Relaxed structures: Pnma Ni2Si(001) on R-3c AlF3(01-12)

4 cells of Ni2Si(001) on 3 of AlF3(01-12), with [100] along [2-1-10]; the film is strained by +1.3% and −2.4% in the plane and +0.6% along its normal. The learned potential PET-MAD placed the film on the substrate, for up to three pairs of terminations. DFT then relaxed up to 6 Å on each side of the interface, with the rest of the substrate held and the rest of the film rigid, and the same atoms of each slab alone.

The strained slab of Pnma Ni2Si(001) alone (64 Ni and 32 Si atoms), relaxed in r2SCAN+rVV10:
96
Lattice="4.7951 0 0 0 14.9908 0 0 0 26.88" pbc="T T F"
Ni 3.94 1.163 6.872
Ni 3.94 4.91 6.872
Ni 3.94 8.658 6.872
Ni 3.94 12.406 6.872
Si 0.316 3.037 7.331
Si 0.316 6.785 7.331
Si 0.316 10.532 7.331
Si 0.316 14.28 7.331
Ni 2.586 3.037 7.767
Ni 2.586 6.784 7.767
Ni 2.586 10.532 7.767
Ni 2.586 14.28 7.767
Ni 1.024 1.163 8.531
Ni 1.024 4.911 8.531
Ni 1.024 8.658 8.531
Ni 1.024 12.406 8.531
Si 3.241 1.163 8.979
Si 3.241 4.91 8.98
Si 3.241 8.658 8.979
Si 3.241 12.406 8.979
Ni 4.462 3.037 9.653
Ni 4.462 6.784 9.653
Ni 4.462 10.532 9.653
Ni 4.462 14.28 9.653
Ni 2.054 3.037 10.217
Ni 2.054 6.785 10.217
Ni 2.054 10.532 10.217
Ni 2.054 14.28 10.217
Si 0.844 1.163 10.853
Si 0.844 4.91 10.853
Si 0.844 8.658 10.853
Si 0.844 12.406 10.853
Ni 3.389 1.163 11.269
Ni 3.389 4.911 11.269
Ni 3.389 8.659 11.269
Ni 3.389 12.406 11.269
Ni 0.251 3.036 12.095
Ni 0.251 6.783 12.095
Ni 0.251 10.531 12.095
Ni 0.251 14.279 12.095
Si 2.783 3.037 12.485
Si 2.783 6.785 12.485
Si 2.783 10.533 12.485
Si 2.783 14.28 12.485
Ni 1.605 1.158 13.139
Ni 1.605 4.906 13.139
Ni 1.605 8.654 13.139
Ni 1.605 12.401 13.139
Ni 4.001 1.16 13.735
Ni 4.001 4.908 13.735
Ni 4.001 8.656 13.735
Ni 4.001 12.403 13.735
Si 0.384 3.039 14.39
Si 0.384 6.787 14.39
Si 0.384 10.534 14.39
Si 0.384 14.282 14.39
Ni 2.651 3.022 14.787
Ni 2.651 6.77 14.787
Ni 2.651 10.517 14.787
Ni 2.651 14.265 14.787
Ni 1.019 1.158 15.598
Ni 1.019 4.906 15.598
Ni 1.019 8.654 15.598
Ni 1.019 12.402 15.598
Si 3.291 1.153 16.009
Si 3.291 4.901 16.009
Si 3.291 8.648 16.009
Si 3.291 12.396 16.009
Ni 4.474 3.029 16.654
Ni 4.474 6.777 16.654
Ni 4.474 10.524 16.654
Ni 4.474 14.272 16.654
Ni 2.082 3.027 17.195
Ni 2.082 6.774 17.195
Ni 2.082 10.522 17.195
Ni 2.082 14.27 17.195
Si 0.882 1.154 17.887
Si 0.882 4.902 17.887
Si 0.882 8.65 17.887
Si 0.882 12.397 17.887
Ni 3.452 1.153 18.334
Ni 3.452 4.901 18.334
Ni 3.452 8.649 18.334
Ni 3.452 12.396 18.334
Ni 0.22 3.027 19.098
Ni 0.22 6.775 19.098
Ni 0.22 10.523 19.098
Ni 0.22 14.271 19.098
Si 2.717 3.028 19.498
Si 2.717 6.776 19.498
Si 2.717 10.524 19.498
Si 2.717 14.271 19.498
Ni 1.576 1.155 20.004
Ni 1.576 4.902 20.004
Ni 1.576 8.65 20.004
Ni 1.576 12.398 20.004

The interface (36 Al, 108 F, 64 Ni and 32 Si atoms), relaxed in r2SCAN+rVV10:
240
Lattice="4.7951 0 0 0 14.9908 0 0 0 50.4" pbc="T T F"
F 4.311 1.122 7.416
F 4.311 6.119 7.416
F 4.311 11.115 7.416
F 1.106 4.502 8.742
F 1.106 9.499 8.742
F 1.106 14.496 8.742
F 1.519 2.048 8.797
F 1.519 7.045 8.797
F 1.519 12.041 8.797
Al 0.034 0.986 8.998
Al 0.034 5.983 8.998
Al 0.034 10.98 8.998
Al 2.393 3.463 9.347
Al 2.393 8.46 9.347
Al 2.393 13.457 9.347
F 3.85 2.482 9.509
F 3.426 4.879 9.46
F 3.85 7.479 9.509
F 3.426 9.876 9.46
F 3.85 12.476 9.509
F 3.426 14.873 9.46
F 0.468 0.884 10.852
F 0.468 5.881 10.852
F 0.468 10.877 10.852
F 1.852 3.39 10.991
F 1.852 8.387 10.991
F 1.852 13.384 10.991
F 3.352 1.811 12.293
F 3.835 4.304 12.289
F 3.352 6.808 12.293
F 3.835 9.301 12.289
F 3.352 11.805 12.293
F 3.835 14.298 12.289
Al 0.007 0.793 12.612
Al 0.007 5.79 12.612
Al 0.007 10.787 12.612
Al 2.402 3.288 12.691
Al 2.402 8.285 12.691
Al 2.402 13.282 12.691
F 0.957 2.273 13.009
F 1.441 4.771 13.009
F 0.957 7.269 13.009
F 1.441 9.768 13.009
F 0.957 12.266 13.009
F 1.441 14.765 13.009
F 4.311 0.692 14.388
F 2.882 3.191 14.388
F 4.311 5.689 14.388
F 2.882 8.187 14.388
F 4.311 10.686 14.388
F 2.882 13.184 14.388
F 1.441 1.61 15.767
F 0.957 4.108 15.767
F 1.441 6.607 15.767
F 0.957 9.105 15.767
F 1.441 11.604 15.767
F 0.957 14.102 15.767
Al 0 0.593 16.116
Al 2.398 3.092 16.116
Al 0 5.59 16.116
Al 2.398 8.088 16.116
Al 0 10.587 16.116
Al 2.398 13.085 16.116
F 3.839 2.075 16.466
F 3.354 4.573 16.466
F 3.839 7.072 16.466
F 3.354 9.57 16.466
F 3.839 12.069 16.466
F 3.354 14.567 16.466
F 0.484 0.494 17.845
F 1.913 2.993 17.845
F 0.484 5.491 17.845
F 1.913 7.99 17.845
F 0.484 10.488 17.845
F 1.913 12.987 17.845
F 3.354 1.412 19.224
F 3.839 3.911 19.224
F 3.354 6.409 19.224
F 3.839 8.908 19.224
F 3.354 11.406 19.224
F 3.839 13.905 19.224
Al 0 0.395 19.573
Al 2.398 2.894 19.573
Al 0 5.392 19.573
Al 2.398 7.891 19.573
Al 0 10.389 19.573
Al 2.398 12.888 19.573
F 0.957 1.877 19.923
F 1.441 4.376 19.923
F 0.957 6.874 19.923
F 1.441 9.373 19.923
F 0.957 11.871 19.923
F 1.441 14.369 19.923
F 4.311 0.297 21.302
F 2.882 2.795 21.302
F 4.311 5.293 21.302
F 2.882 7.792 21.302
F 4.311 10.29 21.302
F 2.882 12.789 21.302
F 1.463 1.211 22.667
F 0.959 3.702 22.706
F 1.454 6.205 22.693
F 0.969 8.695 22.685
F 1.46 11.203 22.659
F 0.966 13.7 22.666
Al 0.014 0.199 22.997
Al 0.008 5.192 23.035
Al 0.014 10.188 22.995
Al 2.403 12.685 23.045
Al 2.406 2.691 23.066
Al 2.408 7.683 23.068
F 3.857 1.675 23.389
F 3.369 4.169 23.395
F 3.858 6.679 23.401
F 3.373 9.172 23.387
F 3.85 11.669 23.38
F 3.369 14.168 23.38
F 0.569 0.08 24.693
F 0.567 10.101 24.69
F 1.948 2.588 24.818
F 0.491 5.092 24.773
F 1.942 7.584 24.82
F 1.909 12.59 24.786
F 3.363 0.986 26.115
F 3.801 8.588 26.141
F 3.34 10.982 26.099
F 3.789 13.574 26.139
Al 0.018 0.006 26.346
F 3.815 3.561 26.271
F 3.375 6.009 26.271
Al 0.011 10.014 26.339
Al 0.027 5.002 26.486
Al 2.388 2.475 26.623
Al 2.388 7.512 26.627
Al 2.367 12.487 26.56
F 0.899 1.431 26.848
F 1.368 3.947 26.929
F 0.953 6.44 26.912
F 1.33 8.988 26.867
F 0.901 11.437 26.861
F 1.33 13.957 26.895
F 2.965 12.361 28.123
F 2.908 2.239 28.209
F 2.925 7.573 28.223
Ni 2.825 1.206 30.073
Ni 2.773 4.902 30.124
Ni 2.829 8.599 30.08
Ni 2.858 12.397 30.145
Si 0.281 4.903 30.284
Si 0.318 1.152 30.405
Si 0.321 8.652 30.411
Si 0.356 12.398 30.449
Ni 1.444 3.039 31.088
Ni 1.445 6.764 31.091
Ni 1.494 10.508 31.06
Ni 1.494 14.287 31.057
Ni 3.882 3.035 31.493
Ni 3.883 6.767 31.497
Ni 3.915 10.506 31.463
Ni 3.914 14.289 31.46
Si 2.66 1.156 32.267
Si 2.661 4.901 32.31
Si 2.66 8.648 32.272
Si 2.661 12.398 32.303
Ni 0.368 1.156 32.704
Ni 0.361 4.9 32.661
Ni 0.368 8.645 32.708
Ni 0.361 12.397 32.722
Ni 2.015 3.025 33.489
Ni 2.015 6.776 33.49
Ni 2.005 10.517 33.482
Ni 2.004 14.278 33.48
Si 4.537 3.034 33.863
Si 4.537 6.765 33.865
Si 4.522 10.516 33.872
Si 4.522 14.276 33.871
Ni 3.351 1.158 34.535
Ni 3.356 4.899 34.547
Ni 3.352 8.642 34.537
Ni 3.348 12.396 34.538
Ni 0.955 1.151 35.145
Ni 0.956 4.9 35.128
Ni 0.956 8.649 35.147
Ni 0.953 12.395 35.151
Si 2.137 3.03 35.788
Si 2.137 6.778 35.788
Si 2.137 10.526 35.788
Si 2.137 14.274 35.788
Ni 4.404 3.015 36.185
Ni 4.404 6.762 36.185
Ni 4.404 10.51 36.185
Ni 4.404 14.258 36.185
Ni 2.768 1.142 37.003
Ni 2.768 4.889 37.003
Ni 2.768 8.637 37.003
Ni 2.768 12.385 37.003
Si 0.239 1.125 37.4
Si 0.239 4.873 37.4
Si 0.239 8.62 37.4
Si 0.239 12.368 37.4
Ni 1.418 3.004 38.055
Ni 1.418 6.752 38.055
Ni 1.418 10.5 38.055
Ni 1.418 14.247 38.055
Ni 3.811 3.003 38.605
Ni 3.811 6.75 38.605
Ni 3.811 10.498 38.605
Ni 3.811 14.246 38.605
Si 2.659 1.128 39.329
Si 2.659 4.876 39.329
Si 2.659 8.624 39.329
Si 2.659 12.371 39.329
Ni 0.361 1.128 39.679
Ni 0.361 4.875 39.679
Ni 0.361 8.623 39.679
Ni 0.361 12.371 39.679
Ni 2.013 3.002 40.49
Ni 2.013 6.749 40.49
Ni 2.013 10.497 40.49
Ni 2.013 14.245 40.49
Si 4.481 3.001 40.842
Si 4.481 6.749 40.842
Si 4.481 10.496 40.842
Si 4.481 14.244 40.842
Ni 3.321 1.127 41.717
Ni 3.321 4.875 41.717
Ni 3.321 8.623 41.717
Ni 3.321 12.37 41.717
Ni 0.955 1.127 42.077
Ni 0.955 4.875 42.077
Ni 0.955 8.623 42.077
Ni 0.955 12.37 42.077
Si 2.122 3.001 42.797
Si 2.122 6.749 42.797
Si 2.122 10.497 42.797
Si 2.122 14.244 42.797
Ni 4.448 3.002 43.017
Ni 4.448 6.749 43.017
Ni 4.448 10.497 43.017
Ni 4.448 14.245 43.017

The strained slab of Pnma Ni2Si(001) alone (64 Ni and 32 Si atoms), relaxed in r2SCAN+rVV10:
96
Lattice="4.7951 0 0 0 14.9908 0 0 0 25.92" pbc="T T F"
Ni 2.804 1.141 6.512
Ni 2.804 4.889 6.512
Ni 2.804 8.636 6.512
Ni 2.804 12.384 6.512
Si 0.317 1.141 6.74
Si 0.317 4.889 6.74
Si 0.318 8.636 6.74
Si 0.318 12.384 6.74
Ni 1.477 3.015 7.442
Ni 1.477 6.763 7.442
Ni 1.477 10.51 7.442
Ni 1.477 14.258 7.442
Ni 3.904 3.015 7.817
Ni 3.904 6.763 7.817
Ni 3.905 10.511 7.816
Ni 3.904 14.258 7.816
Si 2.682 1.141 8.684
Si 2.682 4.889 8.684
Si 2.682 8.637 8.684
Si 2.682 12.385 8.684
Ni 0.373 1.141 9.057
Ni 0.374 4.889 9.057
Ni 0.373 8.637 9.057
Ni 0.373 12.384 9.057
Ni 2.021 3.016 9.852
Ni 2.021 6.763 9.852
Ni 2.021 10.511 9.852
Ni 2.021 14.259 9.852
Si 4.542 3.015 10.232
Si 4.542 6.762 10.232
Si 4.542 10.51 10.232
Si 4.542 14.258 10.232
Ni 3.371 1.14 10.912
Ni 3.371 4.888 10.912
Ni 3.371 8.636 10.912
Ni 3.371 12.383 10.912
Ni 0.972 1.141 11.509
Ni 0.972 4.888 11.509
Ni 0.972 8.636 11.509
Ni 0.972 12.384 11.509
Si 2.155 3.019 12.156
Si 2.155 6.767 12.156
Si 2.155 10.514 12.156
Si 2.155 14.262 12.156
Ni 4.422 3.003 12.553
Ni 4.422 6.751 12.553
Ni 4.422 10.499 12.553
Ni 4.422 14.246 12.553
Ni 2.786 1.13 13.371
Ni 2.786 4.878 13.371
Ni 2.786 8.626 13.371
Ni 2.786 12.373 13.371
Si 0.258 1.114 13.768
Si 0.258 4.861 13.768
Si 0.258 8.609 13.768
Si 0.258 12.357 13.768
Ni 1.436 2.993 14.423
Ni 1.436 6.74 14.423
Ni 1.436 10.488 14.423
Ni 1.436 14.236 14.423
Ni 3.829 2.991 14.973
Ni 3.829 6.739 14.973
Ni 3.829 10.487 14.973
Ni 3.829 14.235 14.973
Si 2.678 1.117 15.697
Si 2.678 4.864 15.697
Si 2.678 8.612 15.697
Si 2.678 12.36 15.697
Ni 0.379 1.116 16.047
Ni 0.379 4.864 16.047
Ni 0.379 8.612 16.047
Ni 0.379 12.359 16.047
Ni 2.031 2.99 16.858
Ni 2.031 6.738 16.858
Ni 2.031 10.486 16.858
Ni 2.031 14.233 16.858
Si 4.499 2.99 17.21
Si 4.499 6.737 17.21
Si 4.499 10.485 17.21
Si 4.499 14.233 17.21
Ni 3.34 1.116 18.084
Ni 3.34 4.864 18.084
Ni 3.34 8.611 18.084
Ni 3.34 12.359 18.084
Ni 0.973 1.116 18.445
Ni 0.973 4.864 18.445
Ni 0.973 8.611 18.445
Ni 0.973 12.359 18.445
Si 2.14 2.99 19.165
Si 2.14 6.737 19.165
Si 2.14 10.485 19.165
Si 2.14 14.233 19.165
Ni 4.466 2.99 19.385
Ni 4.466 6.738 19.385
Ni 4.466 10.486 19.385
Ni 4.466 14.233 19.385

The interface (36 Al, 108 F, 64 Ni and 32 Si atoms), relaxed in r2SCAN+rVV10:
240
Lattice="4.7951 0 0 0 14.9908 0 0 0 50.4" pbc="T T F"
F 4.311 1.122 7.471
F 4.311 6.119 7.471
F 4.311 11.115 7.471
F 1.106 4.502 8.797
F 1.106 9.499 8.797
F 1.106 14.496 8.797
F 1.519 2.048 8.852
F 1.519 7.045 8.852
F 1.519 12.041 8.852
Al 0.034 0.986 9.053
Al 0.034 5.983 9.053
Al 0.034 10.98 9.053
Al 2.393 3.463 9.401
Al 2.393 8.46 9.401
Al 2.393 13.457 9.401
F 3.426 4.879 9.514
F 3.426 9.876 9.514
F 3.426 14.873 9.514
F 3.85 2.482 9.563
F 3.85 7.479 9.563
F 3.85 12.476 9.563
F 0.468 0.884 10.906
F 0.468 5.881 10.906
F 0.468 10.877 10.906
F 1.852 3.39 11.045
F 1.852 8.387 11.045
F 1.852 13.384 11.045
F 3.352 1.811 12.347
F 3.835 4.304 12.344
F 3.352 6.808 12.347
F 3.835 9.301 12.344
F 3.352 11.805 12.347
F 3.835 14.298 12.344
Al 0.007 0.793 12.666
Al 2.402 3.288 12.745
Al 0.007 5.79 12.666
Al 2.402 8.285 12.745
Al 0.007 10.787 12.666
Al 2.402 13.282 12.745
F 0.957 2.273 13.063
F 1.441 4.771 13.063
F 0.957 7.269 13.063
F 1.441 9.768 13.063
F 0.957 12.266 13.063
F 1.441 14.765 13.063
F 4.311 0.692 14.442
F 2.882 3.191 14.442
F 4.311 5.689 14.442
F 2.882 8.187 14.442
F 4.311 10.686 14.442
F 2.882 13.184 14.442
F 1.441 1.61 15.821
F 0.957 4.108 15.821
F 1.441 6.607 15.821
F 0.957 9.105 15.821
F 1.441 11.604 15.821
F 0.957 14.102 15.821
Al 0 0.593 16.171
Al 2.398 3.092 16.171
Al 0 5.59 16.171
Al 2.398 8.088 16.171
Al 0 10.587 16.171
Al 2.398 13.085 16.171
F 3.839 2.075 16.52
F 3.354 4.573 16.52
F 3.839 7.072 16.52
F 3.354 9.57 16.52
F 3.839 12.069 16.52
F 3.354 14.567 16.52
F 0.484 0.494 17.899
F 1.913 2.993 17.899
F 0.484 5.491 17.899
F 1.913 7.99 17.899
F 0.484 10.488 17.899
F 1.913 12.987 17.899
F 3.354 1.412 19.279
F 3.839 3.911 19.279
F 3.354 6.409 19.279
F 3.839 8.908 19.279
F 3.354 11.406 19.279
F 3.839 13.905 19.279
Al 0 0.395 19.628
Al 2.398 2.894 19.628
Al 0 5.392 19.628
Al 2.398 7.891 19.628
Al 0 10.389 19.628
Al 2.398 12.888 19.628
F 0.957 1.877 19.977
F 1.441 4.376 19.977
F 0.957 6.874 19.977
F 1.441 9.373 19.977
F 0.957 11.871 19.977
F 1.441 14.369 19.977
F 4.311 0.297 21.356
F 2.882 2.795 21.356
F 4.311 5.293 21.356
F 2.882 7.792 21.356
F 4.311 10.29 21.356
F 2.882 12.789 21.356
F 1.462 1.221 22.713
F 0.971 8.698 22.73
F 1.462 11.213 22.709
F 0.968 13.694 22.709
F 0.961 3.707 22.773
F 1.453 6.21 22.776
Al 0.019 0.2 23.045
Al 0.017 10.19 23.044
Al 2.413 2.702 23.112
Al 0.009 5.195 23.126
Al 2.414 7.687 23.116
Al 2.409 12.69 23.094
F 3.868 1.675 23.43
F 3.354 4.187 23.439
F 3.377 9.184 23.439
F 3.852 11.675 23.431
F 3.372 14.169 23.439
F 3.859 6.687 23.45
F 0.552 0.064 24.746
F 0.55 10.118 24.742
F 1.943 12.609 24.845
F 1.998 2.589 24.859
F 0.434 5.113 24.871
F 1.988 7.588 24.864
F 3.358 0.976 26.215
F 3.849 8.566 26.238
F 3.355 10.992 26.208
F 3.849 3.543 26.346
F 3.349 6.009 26.342
F 3.811 13.57 26.256
Al 0.029 0.025 26.402
Al 0.027 10.012 26.395
Al 2.369 12.496 26.615
Al 2.406 2.506 26.653
Al 0.011 5.02 26.675
Al 2.398 7.513 26.664
F 0.908 1.463 26.852
F 1.438 3.994 26.922
F 0.925 6.522 26.921
F 1.391 9.034 26.879
F 0.884 11.467 26.899
F 1.345 13.978 26.956
F 2.863 12.359 28.229
F 2.825 2.273 28.285
F 2.848 7.572 28.303
Si 0.124 4.96 29.704
Si 0.262 8.751 29.939
Si 0.268 1.186 29.957
Si 0.336 12.464 30.083
Ni 2.644 1.24 30.194
Ni 2.492 4.967 30.232
Ni 2.637 8.687 30.19
Ni 2.69 12.463 30.288
Ni 0.91 3.117 30.966
Ni 0.902 6.817 30.96
Ni 1.028 10.562 31.047
Ni 1.034 14.36 31.05
Si 3.289 10.551 31.349
Si 3.185 3.12 31.359
Si 3.176 6.813 31.365
Si 3.294 14.367 31.35
Ni 4.361 4.968 32.035
Ni 4.351 1.249 32.122
Ni 4.354 8.681 32.115
Ni 4.336 12.46 32.176
Ni 1.948 1.246 32.639
Ni 1.949 8.685 32.638
Ni 1.947 4.966 32.666
Ni 1.937 12.46 32.669
Si 0.743 3.102 33.295
Si 0.743 6.83 33.292
Si 0.745 10.573 33.329
Si 0.746 14.348 33.331
Ni 3.277 3.102 33.696
Ni 3.278 6.83 33.697
Ni 3.266 10.569 33.695
Ni 3.265 14.352 33.696
Ni 0.138 1.229 34.544
Ni 0.132 4.966 34.522
Ni 0.138 8.702 34.542
Ni 0.144 12.46 34.555
Si 2.674 1.226 34.917
Si 2.674 4.966 34.927
Si 2.673 8.707 34.917
Si 2.685 12.461 34.918
Ni 1.484 3.093 35.581
Ni 1.484 6.841 35.581
Ni 1.484 10.589 35.581
Ni 1.484 14.336 35.581
Ni 3.881 3.092 36.176
Ni 3.881 6.84 36.176
Ni 3.881 10.587 36.176
Ni 3.881 14.335 36.176
Si 0.266 1.213 36.832
Si 0.266 4.961 36.832
Si 0.266 8.708 36.832
Si 0.266 12.456 36.832
Ni 2.533 1.229 37.229
Ni 2.533 4.976 37.229
Ni 2.533 8.724 37.229
Ni 2.533 12.472 37.229
Ni 0.909 3.093 38.037
Ni 0.909 6.84 38.037
Ni 0.909 10.588 38.037
Ni 0.909 14.336 38.037
Si 3.185 3.1 38.412
Si 3.185 6.848 38.412
Si 3.185 10.596 38.412
Si 3.185 14.343 38.412
Ni 4.379 1.223 39.105
Ni 4.379 4.971 39.105
Ni 4.379 8.719 39.105
Ni 4.379 12.466 39.105
Ni 1.979 1.225 39.681
Ni 1.979 4.973 39.681
Ni 1.979 8.72 39.681
Ni 1.979 12.468 39.681
Si 0.79 3.099 40.334
Si 0.79 6.847 40.334
Si 0.79 10.595 40.334
Si 0.79 14.342 40.334
Ni 3.334 3.099 40.651
Ni 3.334 6.846 40.651
Ni 3.334 10.594 40.651
Ni 3.334 14.342 40.651
Ni 0.197 1.226 41.581
Ni 0.197 4.973 41.581
Ni 0.197 8.721 41.581
Ni 0.197 12.469 41.581
Si 2.761 1.226 42.129
Si 2.761 4.974 42.129
Si 2.761 8.722 42.129
Si 2.761 12.469 42.129
Ni 1.536 3.099 42.469
Ni 1.536 6.847 42.469
Ni 1.536 10.595 42.469
Ni 1.536 14.342 42.469
Ni 3.971 3.101 42.905
Ni 3.971 6.848 42.905
Ni 3.971 10.596 42.905
Ni 3.971 14.344 42.905

The strained slab of Pnma Ni2Si(001) alone (64 Ni and 32 Si atoms), relaxed in r2SCAN+rVV10:
96
Lattice="4.7951 0 0 0 14.9908 0 0 0 26.88" pbc="T T F"
Si 0.257 1.218 6.915
Si 0.257 4.966 6.915
Si 0.257 8.713 6.915
Si 0.257 12.461 6.915
Ni 2.636 1.218 7.252
Ni 2.636 4.966 7.252
Ni 2.636 8.713 7.252
Ni 2.636 12.461 7.252
Ni 1.038 3.092 8.004
Ni 1.038 6.84 8.004
Ni 1.038 10.587 8.004
Ni 1.038 14.335 8.004
Si 3.319 3.092 8.326
Si 3.319 6.84 8.326
Si 3.319 10.587 8.326
Si 3.319 14.335 8.326
Ni 4.422 1.218 9.115
Ni 4.422 4.966 9.115
Ni 4.422 8.714 9.115
Ni 4.422 12.461 9.115
Ni 2.011 1.218 9.669
Ni 2.011 4.966 9.669
Ni 2.011 8.713 9.669
Ni 2.011 12.461 9.669
Si 0.812 3.092 10.311
Si 0.812 6.84 10.311
Si 0.812 10.587 10.311
Si 0.812 14.335 10.311
Ni 3.342 3.092 10.682
Ni 3.342 6.84 10.682
Ni 3.342 10.588 10.682
Ni 3.342 14.335 10.682
Ni 0.212 1.218 11.543
Ni 0.212 4.966 11.543
Ni 0.212 8.713 11.543
Ni 0.212 12.461 11.543
Si 2.756 1.219 11.922
Si 2.756 4.966 11.922
Si 2.756 8.714 11.922
Si 2.756 12.462 11.922
Ni 1.558 3.093 12.579
Ni 1.558 6.841 12.579
Ni 1.558 10.589 12.579
Ni 1.558 14.336 12.579
Ni 3.955 3.092 13.173
Ni 3.955 6.84 13.173
Ni 3.955 10.587 13.173
Ni 3.955 14.335 13.173
Si 0.339 1.213 13.83
Si 0.339 4.961 13.83
Si 0.339 8.709 13.83
Si 0.339 12.456 13.83
Ni 2.607 1.229 14.227
Ni 2.607 4.977 14.227
Ni 2.607 8.724 14.227
Ni 2.607 12.472 14.227
Ni 0.983 3.093 15.034
Ni 0.983 6.84 15.034
Ni 0.983 10.588 15.034
Ni 0.983 14.336 15.034
Si 3.259 3.1 15.41
Si 3.259 6.848 15.41
Si 3.259 10.596 15.41
Si 3.259 14.344 15.41
Ni 4.453 1.223 16.103
Ni 4.453 4.971 16.103
Ni 4.453 8.719 16.103
Ni 4.453 12.466 16.103
Ni 2.052 1.225 16.678
Ni 2.052 4.973 16.678
Ni 2.052 8.72 16.678
Ni 2.052 12.468 16.678
Si 0.863 3.099 17.332
Si 0.863 6.847 17.332
Si 0.863 10.595 17.332
Si 0.863 14.342 17.332
Ni 3.408 3.099 17.649
Ni 3.408 6.846 17.649
Ni 3.408 10.594 17.649
Ni 3.408 14.342 17.649
Ni 0.271 1.226 18.578
Ni 0.271 4.974 18.578
Ni 0.271 8.721 18.578
Ni 0.271 12.469 18.578
Si 2.834 1.226 19.127
Si 2.834 4.974 19.127
Si 2.834 8.722 19.127
Si 2.834 12.47 19.127
Ni 1.609 3.099 19.467
Ni 1.609 6.847 19.467
Ni 1.609 10.595 19.467
Ni 1.609 14.343 19.467
Ni 4.044 3.101 19.903
Ni 4.044 6.848 19.903
Ni 4.044 10.596 19.903
Ni 4.044 14.344 19.903
